Relaxed point defects in BaHfLi2S4 (I-42m)

Each is one defect in a periodic cell, named by the atoms that it adds and removes. Nearby atoms may have rearranged, and its site needn't be the most stable one. Unless it was free, the lattice is the bulk crystal's, which may come from another functional.

P in place of one S atom (Ba6Hf6Li12PS23, charge +1), loosely relaxed in r2SCAN+rVV10:
48
Lattice="-6.7677 0 8.253 -6.7677 0 -8.253 -3.3838 -10.1515 -4.1265" pbc="T T T"
P -8.599 -8.893 -9.551
Hf -10.741 -9.688 -8.735
S -8.819 -4.812 -6.93
S -11.589 -8.747 -6.724
Li -6.644 -9.984 -6.311
Li -6.772 -3.464 -6.208
Li -10.113 -6.794 -6.126
S -8.237 -1.507 -5.614
S -12.203 -5.406 -5.456
S -7.98 -8.175 -5.277
S -5.411 -5.462 -5.313
Ba -3.435 -3.298 -4.155
Ba -10.143 -10.129 -4.128
Ba -10.151 -3.475 -4.121
Hf -13.502 -6.785 -4.01
Hf -6.63 -6.867 -3.854
S -5.097 -0.309 -3.875
S -12.083 -8.15 -2.663
S -14.916 -5.412 -2.655
S -12.141 -1.416 -2.724
S -8.159 -5.522 -2.647
S -5.165 -8.202 -2.326
Li -13.554 -3.41 -2.076
Li -10.131 -6.841 -1.966
Li -10.174 -0.024 -2.011
Li -6.976 -3.632 -1.865
Li -3.324 -6.553 -1.783
S -4.845 -4.633 -1.455
S -2.155 -1.946 -1.48
S -8.673 -8.847 -1.37
S -11.498 -4.785 -1.41
S -8.689 -2.03 -1.439
Hf -10.115 -3.407 -0.067
Ba -13.514 -0.105 -0.062
Hf -3.399 -3.372 -0.036
Ba -13.428 -6.759 0.121
Ba -6.839 -6.734 0.181
S -11.518 -2.099 1.304
S -4.836 -2.093 1.338
S -11.376 -8.746 1.421
S -8.847 -4.735 1.452
Li -3.49 -0.197 2.007
Li -10.05 -0.102 2.003
Li -6.795 -3.409 2.108
Li -10.11 -6.759 2.23
S -8.087 -1.384 2.739
S -8.12 -8.148 2.87
Hf -6.711 -0.023 4.126

P in place of one S atom (Ba6Hf6Li12PS23, charge +3), loosely relaxed in r2SCAN+rVV10:
48
Lattice="-6.7677 0 8.253 -6.7677 0 -8.253 -3.3838 -10.1515 -4.1265" pbc="T T T"
Ba -6.729 -0.007 -8.18
P -8.382 -9.537 -7.635
S -8.797 -4.747 -6.939
S -11.725 -8.672 -6.719
Li -10.312 -6.611 -6.254
Li -6.742 -3.349 -6.252
Li -13.721 -9.904 -6.107
S -8.336 -8.249 -5.856
S -12.278 -5.326 -5.562
S -5.359 -5.314 -5.532
S -8.052 -1.308 -5.476
Hf -6.667 -6.948 -4.429
Ba -10.21 -3.416 -4.269
Hf -13.59 -6.764 -4.18
Ba -10.162 -10.08 -3.862
Hf -7.393 -0.514 -3.385
S -8.224 -5.715 -3.133
S -5.401 -8.142 -2.812
S -12.327 -8.155 -2.684
S -14.968 -5.502 -2.703
S -12.043 -1.318 -2.618
S -5.174 -1.312 -2.601
Li -3.677 -6.448 -2.476
Li -6.933 -3.859 -2.326
Li -13.456 -3.399 -2.19
Li -10.217 -6.787 -2.068
Li -6.761 -10.118 -1.956
Li -3.022 -0.096 -1.961
S -8.506 -2.035 -1.686
S -11.433 -4.681 -1.456
S -4.844 -4.599 -1.519
S -1.846 -2.074 -1.45
S -8.809 -8.749 -1.293
Hf -10.11 -3.197 -0.169
Ba -6.787 -6.691 -0.094
Ba -13.461 -6.634 -0.11
Hf -3.343 -3.362 -0.112
Hf -10.098 -10.079 0.197
S -8.767 -4.567 1.19
S -4.622 -1.94 1.306
S -11.348 -1.855 1.376
S -11.544 -8.663 1.524
Li -10.147 -6.614 1.942
Li -6.68 -3.313 1.934
Li -9.9 -0.054 2.313
S -8.305 -8.007 2.717
S -7.952 -1.353 2.875
Ba -10.005 -3.362 4.029

P in place of one S atom (Ba6Hf6Li12PS23, charge +2, atomic moments summing to 0.5 μB), loosely relaxed in r2SCAN+rVV10:
48
Lattice="-6.7677 0 8.253 -6.7677 0 -8.253 -3.3838 -10.1515 -4.1265" pbc="T T T"
P -8.449 -9.942 -8.378
Ba -6.76 -6.771 -8.209
S -8.805 -4.739 -6.922
S -11.606 -8.667 -6.81
Li -6.737 -3.399 -6.281
Li -6.583 -10.011 -6.178
Li -10.135 -6.708 -6.16
Li -13.654 -9.927 -6.092
S -8.194 -1.398 -5.606
S -8.098 -8.14 -5.501
S -12.244 -5.381 -5.53
S -5.391 -5.34 -5.489
Ba -10.248 -3.437 -4.245
Ba -3.4 -10.138 -4.114
Hf -6.734 -6.76 -4.117
Hf -13.568 -6.74 -4.089
Ba -10.1 -10.019 -3.975
Hf -7.438 -0.534 -3.574
S -8.237 -5.467 -2.793
S -5.232 -1.296 -2.765
S -12.29 -8.165 -2.654
S -5.338 -8.093 -2.689
S -14.967 -5.473 -2.629
S -12.045 -1.33 -2.64
Li -3.627 -6.448 -2.336
Li -6.773 -10.1 -2.082
Li -6.871 -3.648 -2.149
Li -13.52 -3.37 -2.075
Li -10.207 -6.774 -1.972
S -8.559 -1.929 -1.693
S -4.829 -4.589 -1.482
S -1.959 -1.97 -1.497
S -8.742 -8.756 -1.354
S -11.529 -4.713 -1.401
Hf -10.1 -3.248 -0.214
Hf -3.334 -3.334 -0.097
Ba -6.781 -6.692 -0.011
Hf -10.051 -10.144 0.069
S -8.792 -4.603 1.211
S -4.695 -1.969 1.292
S -11.393 -1.918 1.27
S -11.426 -8.718 1.398
Li -6.689 -3.358 1.925
Li -10.162 -6.657 1.994
Li -9.898 -0.131 2.179
S -8.24 -8.013 2.79
S -7.949 -1.4 2.758
Ba -10.021 -3.367 4.011
